Relaxed structures: Pm-3m TmAu(111) on R-3m As(0001)

4 cells of TmAu(111) on 7 of As(0001), with [01-1] along [41-50]; the film is strained by +0.4% and +0.4% in the plane and −0.1% along its normal. The learned potential PET-MAD placed the film on the substrate, for up to three pairs of terminations. DFT then relaxed up to 6 Å on each side of the interface, with the rest of the substrate held and the rest of the film rigid, and the same atoms of each slab alone.

The interface (56 As, 24 Au and 24 Tm atoms), relaxed in r2SCAN+rVV10:
104
Lattice="-1.8827 9.7827 0 -7.5307 -6.5218 0 0 0 40.32" pbc="T T F"
As -7.526 -6.519 7.347
As -5.643 -3.258 7.347
As -7.526 0.003 7.347
As -3.76 0.003 7.347
As -5.643 3.264 7.347
As -1.878 3.264 7.347
As -3.76 6.525 7.347
As -7.527 -2.171 8.64
As -3.761 -2.171 8.64
As -5.644 1.09 8.64
As -1.879 1.09 8.64
As -7.527 4.351 8.64
As -3.761 4.351 8.64
As -1.879 7.612 8.64
As -7.53 -4.348 10.938
As -5.647 -1.087 10.938
As -1.882 -1.087 10.938
As -7.53 2.174 10.938
As -3.765 2.174 10.938
As -5.647 5.435 10.938
As -1.882 5.435 10.938
As -5.648 -3.261 12.218
As -7.531 0 12.218
As -3.765 0 12.218
As 0 0 12.218
As -5.648 3.261 12.218
As -1.883 3.261 12.218
As -3.765 6.522 12.218
As -7.531 -2.174 14.51
As -3.765 -2.174 14.51
As -5.648 1.087 14.51
As -1.883 1.087 14.51
As -7.531 4.348 14.51
As -3.765 4.348 14.51
As -1.883 7.609 14.51
As -7.543 -4.345 15.815
As -5.648 -1.08 15.791
As -1.883 -1.074 15.808
As -7.531 2.173 15.813
As -3.761 2.167 15.796
As -5.645 5.427 15.806
As -1.891 5.433 15.812
As -5.344 -3.175 17.904
As -1.844 2.953 18.162
As -5.57 3.101 18.587
As -8 0.083 18.761
As -7.401 -2.266 18.884
As -3.802 6.976 18.934
As -3.908 -1.375 19.032
As -1.373 0.859 19.473
As -6.985 4.806 19.549
As -3.57 3.554 19.958
As -6.401 1.372 20.215
As -2.602 7.47 21.053
As -4.982 -1.803 21.202
Tm -4.923 5.857 21.214
Tm -3.692 1.007 21.297
Tm -8.529 3.179 21.251
Tm -7.936 -1.405 21.402
As -0.85 2.257 21.383
Au -5.921 -4.079 23.014
Au -2.074 -0.878 23.042
Au -6.835 0.951 23.047
Au -3.077 3.911 22.964
Tm -5.86 3.582 23.81
Tm -2.146 6.739 23.762
Tm -4.897 -1.378 23.86
Tm -1.155 1.777 23.998
Au -4.052 1.374 24.399
Au -7.752 -1.926 24.499
Au -8.629 2.855 24.695
Au -4.895 6.247 24.815
Tm -6.791 0.741 25.819
Tm -3.026 4.007 25.795
Tm -5.872 -4.116 25.851
Tm -2.118 -0.852 25.896
Au -5.869 3.514 26.761
Au -2.091 6.733 26.759
Au -4.926 -1.421 26.85
Au -1.169 1.856 26.919
Tm -7.75 -1.959 27.717
Tm -3.985 1.302 27.717
Tm -8.692 2.932 27.717
Tm -4.926 6.193 27.717
Au -5.868 -4.129 29.027
Au -2.102 -0.868 29.027
Au -6.809 0.763 29.027
Au -3.044 4.024 29.027
Tm -4.927 -1.415 29.82
Tm -1.162 1.846 29.82
Tm -5.869 3.476 29.82
Tm -2.103 6.737 29.82
Au -7.751 -1.963 30.751
Au -3.986 1.298 30.751
Au -8.693 2.928 30.751
Au -4.927 6.189 30.751
Tm -5.87 -4.131 32.039
Tm -2.104 -0.87 32.039
Tm -6.811 0.76 32.039
Tm -3.046 4.021 32.039
Au -4.929 -1.414 32.663
Au -1.163 1.847 32.663
Au -5.87 3.477 32.663
Au -2.105 6.738 32.663

The strained slab of Pm-3m TmAu(111) alone (24 Au and 24 Tm atoms), relaxed in r2SCAN+rVV10:
48
Lattice="-1.8827 9.7827 0 -7.5307 -6.5218 0 0 0 25.6" pbc="T T F"
Tm -7.652 -1.925 7.565
Tm -3.886 1.336 7.566
Tm -8.593 2.966 7.566
Tm -4.827 6.227 7.565
Au -5.772 -4.105 8.421
Au -2.006 -0.844 8.42
Au -6.713 0.786 8.42
Au -2.948 4.047 8.421
Tm -4.829 -1.385 9.487
Tm -1.063 1.876 9.487
Tm -5.77 3.507 9.487
Tm -2.005 6.768 9.487
Au -7.654 -1.932 10.429
Au -3.889 1.329 10.431
Au -8.595 2.959 10.431
Au -4.83 6.22 10.429
Tm -5.776 -4.122 11.493
Tm -2.011 -0.861 11.492
Tm -6.718 0.769 11.492
Tm -2.952 4.03 11.492
Au -4.84 -1.418 12.486
Au -1.074 1.842 12.485
Au -5.781 3.473 12.484
Au -2.016 6.734 12.486
Tm -7.666 -1.97 13.421
Tm -3.901 1.291 13.421
Tm -8.607 2.922 13.421
Tm -4.842 6.183 13.421
Au -5.783 -4.139 14.732
Au -2.018 -0.878 14.732
Au -6.725 0.753 14.732
Au -2.959 4.013 14.732
Tm -4.843 -1.426 15.524
Tm -1.077 1.835 15.524
Tm -5.784 3.466 15.524
Tm -2.019 6.727 15.524
Au -7.667 -1.973 16.456
Au -3.902 1.288 16.456
Au -8.608 2.918 16.456
Au -4.843 6.179 16.456
Tm -5.785 -4.141 17.744
Tm -2.02 -0.88 17.744
Tm -6.727 0.75 17.744
Tm -2.961 4.011 17.744
Au -4.844 -1.424 18.368
Au -1.079 1.837 18.368
Au -5.786 3.467 18.368
Au -2.02 6.728 18.368

The interface (56 As, 24 Au and 24 Tm atoms), relaxed in r2SCAN+rVV10:
104
Lattice="-1.8827 9.7827 0 -7.5307 -6.5218 0 0 0 38.4" pbc="T T F"
As -7.526 -6.519 6.579
As -5.643 -3.258 6.579
As -7.526 0.003 6.579
As -3.76 0.003 6.579
As -5.643 3.264 6.579
As -1.878 3.264 6.579
As -3.76 6.525 6.579
As -7.527 -2.171 7.872
As -3.761 -2.171 7.872
As -5.644 1.09 7.872
As -1.879 1.09 7.872
As -7.527 4.351 7.872
As -3.761 4.351 7.872
As -1.879 7.612 7.872
As -7.53 -4.348 10.17
As -5.647 -1.087 10.17
As -1.882 -1.087 10.17
As -7.53 2.174 10.17
As -3.765 2.174 10.17
As -5.647 5.435 10.17
As -1.882 5.435 10.17
As -5.648 -3.261 11.45
As -7.531 0 11.45
As -3.765 0 11.45
As 0 0 11.45
As -5.648 3.261 11.45
As -1.883 3.261 11.45
As -3.765 6.522 11.45
As -7.531 -2.174 13.742
As -3.765 -2.174 13.742
As -5.648 1.087 13.742
As -1.883 1.087 13.742
As -7.531 4.348 13.742
As -3.765 4.348 13.742
As -1.883 7.609 13.742
As -7.551 -4.352 15.038
As -5.653 -1.094 15.033
As -1.889 -1.091 15.03
As -7.535 2.177 15.021
As -3.775 2.172 15.019
As -5.647 5.427 15.021
As -1.881 5.444 15.028
As -5.606 -3.257 17.178
As -7.51 0.051 17.185
As -1.9 3.236 17.185
As -3.762 0.083 17.295
As -9.332 3.246 17.286
As -5.616 3.284 17.314
As -3.812 6.487 17.311
As -7.53 -2.171 18.342
As -3.826 -2.125 18.537
As -1.81 1.131 18.544
As -1.87 7.553 18.534
As -5.642 1.133 18.65
As -7.494 4.357 18.639
As -3.777 4.336 18.685
Au -3.756 1.243 20.748
Au -8.473 2.804 20.759
Au -4.738 6.1 20.751
Au -7.529 -2.053 20.864
Tm -5.659 3.375 21.185
Tm -4.692 -1.512 21.39
Tm -0.967 1.738 21.389
Tm -1.89 6.655 21.398
Au -5.688 -4.162 22.613
Au -1.894 -0.963 22.562
Au -6.628 0.622 22.613
Au -2.769 3.914 22.612
Tm -3.791 1.226 23.509
Tm -8.463 2.859 23.516
Tm -4.716 6.085 23.511
Tm -7.537 -2.043 23.586
Au -5.654 3.392 24.308
Au -4.689 -1.495 24.419
Au -0.962 1.748 24.45
Au -1.899 6.688 24.45
Tm -1.89 -0.942 25.544
Tm -5.639 -4.221 25.563
Tm -6.589 0.708 25.56
Tm -2.845 3.951 25.561
Au -7.532 -2.016 26.417
Au -3.767 1.245 26.417
Au -8.473 2.875 26.417
Au -4.708 6.136 26.417
Tm -4.707 -1.471 27.523
Tm -0.942 1.79 27.523
Tm -5.649 3.421 27.523
Tm -1.883 6.681 27.523
Au -5.651 -4.188 28.713
Au -1.886 -0.927 28.713
Au -6.593 0.703 28.713
Au -2.827 3.964 28.713
Tm -7.535 -2.012 29.614
Tm -3.77 1.249 29.614
Tm -8.477 2.879 29.614
Tm -4.712 6.14 29.614
Au -4.714 -1.467 30.627
Au -0.948 1.794 30.627
Au -5.655 3.425 30.627
Au -1.89 6.685 30.627
Tm -5.656 -4.183 31.656
Tm -1.891 -0.922 31.656
Tm -6.597 0.708 31.656
Tm -2.832 3.969 31.656

The strained slab of Pm-3m TmAu(111) alone (24 Au and 24 Tm atoms), relaxed in r2SCAN+rVV10:
48
Lattice="-1.8827 9.7827 0 -7.5307 -6.5218 0 0 0 25.6" pbc="T T F"
Au -7.535 -2.017 7.527
Au -3.769 1.244 7.527
Au -8.476 2.874 7.527
Au -4.711 6.135 7.527
Tm -4.713 -1.481 8.113
Tm -0.948 1.78 8.113
Tm -5.655 3.41 8.113
Tm -1.889 6.671 8.113
Au -5.656 -4.203 9.274
Au -1.891 -0.942 9.274
Au -6.598 0.688 9.274
Au -2.832 3.949 9.274
Tm -7.539 -2.031 10.239
Tm -3.774 1.23 10.239
Tm -8.481 2.86 10.239
Tm -4.715 6.121 10.239
Au -4.716 -1.49 11.1
Au -0.951 1.771 11.1
Au -5.658 3.402 11.1
Au -1.893 6.662 11.1
Tm -5.655 -4.201 12.283
Tm -1.889 -0.941 12.283
Tm -6.596 0.69 12.283
Tm -2.831 3.951 12.283
Au -7.532 -2.013 13.137
Au -3.766 1.248 13.137
Au -8.473 2.879 13.137
Au -4.708 6.139 13.137
Tm -4.707 -1.468 14.243
Tm -0.942 1.793 14.243
Tm -5.648 3.424 14.243
Tm -1.883 6.685 14.243
Au -5.651 -4.185 15.433
Au -1.886 -0.924 15.433
Au -6.592 0.707 15.433
Au -2.827 3.967 15.433
Tm -7.535 -2.009 16.334
Tm -3.77 1.252 16.334
Tm -8.476 2.882 16.334
Tm -4.711 6.143 16.334
Au -4.713 -1.464 17.347
Au -0.948 1.797 17.347
Au -5.655 3.428 17.347
Au -1.889 6.689 17.347
Tm -5.656 -4.18 18.376
Tm -1.89 -0.919 18.376
Tm -6.597 0.711 18.376
Tm -2.832 3.972 18.376
